Relaxed crystal structures

GaGeTe (R-3m), relaxed in HSE06+D3:
{"group": "R-3m", "cell": {"a": 4.015, "c": 34.158}, "sites": [["Ga", "6c", 0, 0, 0.249], ["Ge", "6c", 0, 0, 0.1783], ["Te", "6c", 0, 0, 0.3808]]}
